Relaxed structures: Fm-3m CaSe(100) on Fm-3m Na2O(110)

6 cells of CaSe(100) on 5 of Na2O(110), with [01-3] along [1-11]; the film is strained by +3.1% and −2.8% in the plane and +0.2% along its normal. The learned potential PET-MAD placed the film on the substrate, for up to three pairs of terminations. DFT then relaxed up to 6 Å on each side of the interface, with the rest of the substrate held and the rest of the film rigid, and the same atoms of each slab alone.

The interface (42 Ca, 100 Na, 50 O and 42 Se atoms), relaxed in r2SCAN+rVV10:
234
Lattice="-7.723 5.461 0 -3.8615 -10.922 0 0 0 51.2" pbc="T T F"
Na -3.859 -9.458 6.688
Na -7.721 -6.932 6.691
Na -3.86 -6.932 6.691
Na -7.72 -3.997 6.688
Na -3.859 -3.997 6.688
Na -7.721 -1.471 6.691
Na -3.86 -1.471 6.691
Na -7.72 1.464 6.688
Na -3.859 1.464 6.688
Na -7.721 3.99 6.691
O -5.791 -8.193 6.843
O -9.652 -2.732 6.843
O -5.79 -2.732 6.843
O -1.929 -2.732 6.843
O -5.791 2.729 6.843
O -7.723 -5.462 8.579
O -3.861 -5.462 8.579
O -7.723 -0.001 8.579
O -3.861 -0.001 8.579
O 0 -0.001 8.579
Na -9.654 -6.824 8.663
Na -5.792 -6.824 8.663
Na -9.653 -4.101 8.665
Na -5.791 -4.101 8.665
Na -1.93 -4.101 8.665
Na -9.654 -1.362 8.663
Na -5.792 -1.363 8.663
Na -1.931 -1.363 8.663
Na -5.791 1.36 8.665
Na -1.93 1.36 8.665
Na -3.861 -9.555 10.574
O -5.791 -8.192 10.592
Na -7.723 -6.829 10.575
Na -3.862 -6.829 10.575
Na -7.723 -4.093 10.574
Na -3.861 -4.093 10.574
O -9.652 -2.731 10.592
O -5.791 -2.731 10.592
O -1.929 -2.731 10.592
Na -7.723 -1.368 10.575
Na -3.862 -1.368 10.575
Na -7.723 1.367 10.574
Na -3.861 1.367 10.574
O -5.791 2.73 10.592
Na -7.723 4.093 10.575
Na -5.792 -6.826 12.494
O -7.723 -5.461 12.494
O -3.862 -5.461 12.494
Na -9.654 -4.096 12.494
Na -5.792 -4.096 12.494
Na -1.931 -4.096 12.494
Na -9.654 -1.365 12.494
Na -5.792 -1.365 12.494
Na -1.931 -1.365 12.494
O -7.723 0 12.494
O -3.862 0 12.494
O 0 0 12.494
Na -5.792 1.365 12.494
Na -1.931 1.365 12.494
Na -5.792 4.096 12.494
Na -3.862 -9.557 14.425
O -5.792 -8.191 14.425
Na -7.723 -6.826 14.425
Na -3.862 -6.826 14.425
Na -7.723 -4.096 14.425
Na -3.862 -4.096 14.425
O -9.654 -2.73 14.425
O -5.792 -2.73 14.425
O -1.931 -2.731 14.425
Na -7.723 -1.365 14.425
Na -3.862 -1.365 14.425
Na -7.723 1.365 14.425
Na -3.862 1.365 14.425
O -5.792 2.731 14.425
Na -7.723 4.096 14.425
Na -5.792 -6.826 16.356
O -7.723 -5.461 16.356
O -3.862 -5.461 16.356
Na -9.654 -4.096 16.356
Na -5.792 -4.096 16.356
Na -1.931 -4.096 16.356
Na -9.654 -1.365 16.356
Na -5.792 -1.365 16.356
Na -1.931 -1.365 16.356
O -7.723 0 16.356
O -3.862 0 16.356
O 0 0 16.356
Na -5.792 1.365 16.356
Na -1.931 1.365 16.356
Na -5.792 4.096 16.356
Na -3.862 -9.557 18.286
O -5.792 -8.191 18.286
Na -7.723 -6.826 18.286
Na -3.862 -6.826 18.286
Na -7.723 -4.096 18.286
Na -3.862 -4.096 18.286
O -9.654 -2.73 18.286
O -5.792 -2.73 18.286
O -1.931 -2.731 18.286
Na -7.723 -1.365 18.286
Na -3.862 -1.365 18.286
Na -7.723 1.365 18.286
Na -3.862 1.365 18.286
O -5.792 2.731 18.286
Na -7.723 4.096 18.286
Na -5.79 -6.794 20.136
O -3.862 -5.462 20.078
Na -1.934 -4.129 20.135
O -7.689 -5.469 20.228
Na -5.802 -4.06 20.206
Na -9.645 -1.402 20.206
O -7.758 0.007 20.227
Na -5.792 1.367 20.219
Na -5.791 4.093 20.221
Na -9.672 -4.138 20.284
Na -1.93 -1.351 20.323
Na -5.775 -1.325 20.284
O -3.859 0.012 20.268
Na -1.932 1.35 20.324
O -7.726 5.448 20.268
Na -3.913 -6.938 21.905
Na -3.81 -3.986 21.906
Na -7.602 -6.821 22.079
Na -7.841 1.365 22.072
O -5.793 2.729 22.136
Na -7.572 -4.042 22.219
O -9.7 -2.855 22.16
O -5.748 -2.609 22.159
Na -7.877 -1.419 22.219
Na -4.041 1.362 22.232
Na -7.545 4.099 22.232
O -5.85 -8.3 22.34
O -1.874 -2.624 22.338
Na -3.887 -9.653 22.42
Na -3.838 -1.271 22.419
O -3.861 -5.462 23.455
Na -5.627 -6.599 24.111
Na -2.093 -4.329 24.108
Na -9.432 -4.209 24.096
Na -5.367 -3.962 24.055
Na -10.082 -1.505 24.056
Na -6.016 -1.26 24.096
Na -9.013 -6.929 24.156
O -7.366 -5.136 24.221
O -8.081 -0.334 24.224
Na -6.438 1.458 24.157
O -11.004 -5.833 24.278
O -4.445 0.366 24.278
Na -1.364 -1.467 24.375
Na -2.502 1.463 24.376
Ca -7.041 -4.733 26.451
Ca -8.408 -0.738 26.452
Ca -4.682 0.643 26.507
Ca -6.906 4.809 26.507
Se -7.627 -7.529 26.618
Se -7.823 2.06 26.618
Se -3.864 -5.466 26.724
Se -9.7 -3.412 26.735
Se -5.749 -2.059 26.734
Se -1.933 -0.005 26.845
Ca -4.763 -8.142 27.125
Ca -2.964 -2.791 27.124
Ca -7.791 -7.313 29.68
Ca -3.864 -5.466 29.731
Se -6.781 -4.607 29.66
Ca -9.581 -3.617 29.719
Ca -5.869 -1.854 29.719
Se -8.669 -0.863 29.66
Se -4.839 0.86 29.66
Ca -7.659 1.842 29.68
Se -6.75 4.591 29.661
Se -4.83 -8.196 29.844
Se -2.897 -2.736 29.843
Ca -1.933 -0.005 29.783
Ca -4.829 -8.197 32.678
Se -7.725 -7.286 32.678
Se -3.864 -5.466 32.678
Ca -6.76 -4.556 32.678
Se -9.656 -3.646 32.678
Ca -2.898 -2.736 32.678
Se -5.794 -1.825 32.678
Ca -8.691 -0.915 32.678
Se -1.933 -0.005 32.678
Ca -4.829 0.905 32.678
Se -7.725 1.815 32.678
Ca -6.76 4.546 32.678
Se -4.829 -8.197 35.644
Ca -7.725 -7.286 35.644
Ca -3.864 -5.466 35.644
Se -6.76 -4.556 35.644
Ca -9.656 -3.646 35.644
Se -2.898 -2.736 35.644
Ca -5.794 -1.825 35.644
Se -8.691 -0.915 35.644
Ca -1.933 -0.005 35.644
Se -4.829 0.905 35.644
Ca -7.725 1.815 35.644
Se -6.76 4.546 35.644
Ca -4.829 -8.197 38.609
Se -7.725 -7.286 38.609
Se -3.864 -5.466 38.609
Ca -6.76 -4.556 38.609
Se -9.656 -3.646 38.609
Ca -2.898 -2.736 38.609
Se -5.794 -1.825 38.609
Ca -8.691 -0.915 38.609
Se -1.933 -0.005 38.609
Ca -4.829 0.905 38.609
Se -7.725 1.815 38.609
Ca -6.76 4.546 38.609
Se -4.829 -8.197 41.544
Se -6.76 -4.556 41.544
Se -2.898 -2.736 41.544
Se -8.69 -0.915 41.544
Se -4.829 0.905 41.544
Se -6.76 4.546 41.544
Ca -7.719 -7.288 41.586
Ca -3.858 -5.468 41.586
Ca -9.65 -3.648 41.586
Ca -5.789 -1.827 41.586
Ca -1.927 -0.007 41.586
Ca -7.719 1.813 41.586
Ca -4.824 -8.198 44.436
Ca -6.754 -4.557 44.436
Ca -2.893 -2.737 44.436
Ca -8.685 -0.917 44.436
Ca -4.824 0.904 44.436
Ca -6.754 4.544 44.436
Se -7.721 -7.287 44.552
Se -3.86 -5.467 44.552
Se -9.652 -3.647 44.552
Se -5.79 -1.826 44.552
Se -1.929 -0.006 44.552
Se -7.721 1.814 44.552

The strained slab of Fm-3m CaSe(100) alone (42 Ca and 42 Se atoms), relaxed in r2SCAN+rVV10:
84
Lattice="-7.723 5.461 0 -3.8615 -10.922 0 0 0 32" pbc="T T F"
Se -7.727 -7.289 7.093
Se -3.865 -5.466 7.093
Se -9.655 -3.647 7.092
Se -5.796 -1.828 7.092
Se -1.935 -0.005 7.092
Se -7.725 1.815 7.092
Ca -4.831 -8.196 7.208
Ca -6.76 -4.559 7.21
Ca -2.898 -2.736 7.208
Ca -8.688 -0.916 7.205
Ca -4.832 0.902 7.208
Ca -6.756 4.548 7.21
Se -4.835 -8.196 10.1
Ca -7.724 -7.288 10.059
Ca -3.865 -5.467 10.059
Se -6.763 -4.556 10.101
Ca -9.652 -3.647 10.057
Se -2.903 -2.735 10.098
Ca -5.794 -1.826 10.058
Se -8.693 -0.916 10.096
Ca -1.934 -0.005 10.057
Se -4.834 0.906 10.1
Ca -7.727 1.812 10.057
Se -6.764 4.548 10.101
Ca -4.833 -8.195 13.035
Se -7.729 -7.285 13.035
Se -3.868 -5.465 13.035
Ca -6.764 -4.555 13.035
Se -9.66 -3.645 13.035
Ca -2.903 -2.735 13.035
Se -5.799 -1.824 13.035
Ca -8.695 -0.914 13.035
Se -1.937 -0.004 13.035
Ca -4.833 0.906 13.035
Se -7.729 1.816 13.035
Ca -6.764 4.547 13.035
Se -4.833 -8.195 16
Ca -7.729 -7.285 16
Ca -3.868 -5.465 16
Se -6.764 -4.555 16
Ca -9.66 -3.645 16
Se -2.903 -2.735 16
Ca -5.799 -1.824 16
Se -8.695 -0.914 16
Ca -1.937 -0.004 16
Se -4.833 0.906 16
Ca -7.729 1.816 16
Se -6.764 4.547 16
Ca -4.833 -8.195 18.966
Se -7.729 -7.285 18.966
Se -3.868 -5.465 18.966
Ca -6.764 -4.555 18.966
Se -9.66 -3.645 18.966
Ca -2.903 -2.735 18.966
Se -5.799 -1.824 18.966
Ca -8.695 -0.914 18.966
Se -1.937 -0.004 18.966
Ca -4.833 0.906 18.966
Se -7.729 1.816 18.966
Ca -6.764 4.547 18.966
Se -4.833 -8.196 21.901
Ca -7.724 -7.287 21.943
Ca -3.862 -5.467 21.943
Se -6.764 -4.555 21.901
Ca -9.655 -3.647 21.943
Se -2.903 -2.735 21.901
Ca -5.793 -1.827 21.943
Se -8.695 -0.914 21.901
Ca -1.932 -0.006 21.943
Se -4.833 0.906 21.901
Ca -7.724 1.814 21.943
Se -6.764 4.547 21.901
Ca -4.828 -8.197 24.793
Ca -6.759 -4.556 24.793
Ca -2.897 -2.736 24.793
Ca -8.69 -0.916 24.793
Ca -4.828 0.905 24.793
Ca -6.759 4.545 24.793
Se -7.726 -7.286 24.908
Se -3.864 -5.466 24.908
Se -9.656 -3.646 24.908
Se -5.795 -1.825 24.908
Se -1.933 -0.005 24.908
Se -7.726 1.815 24.908
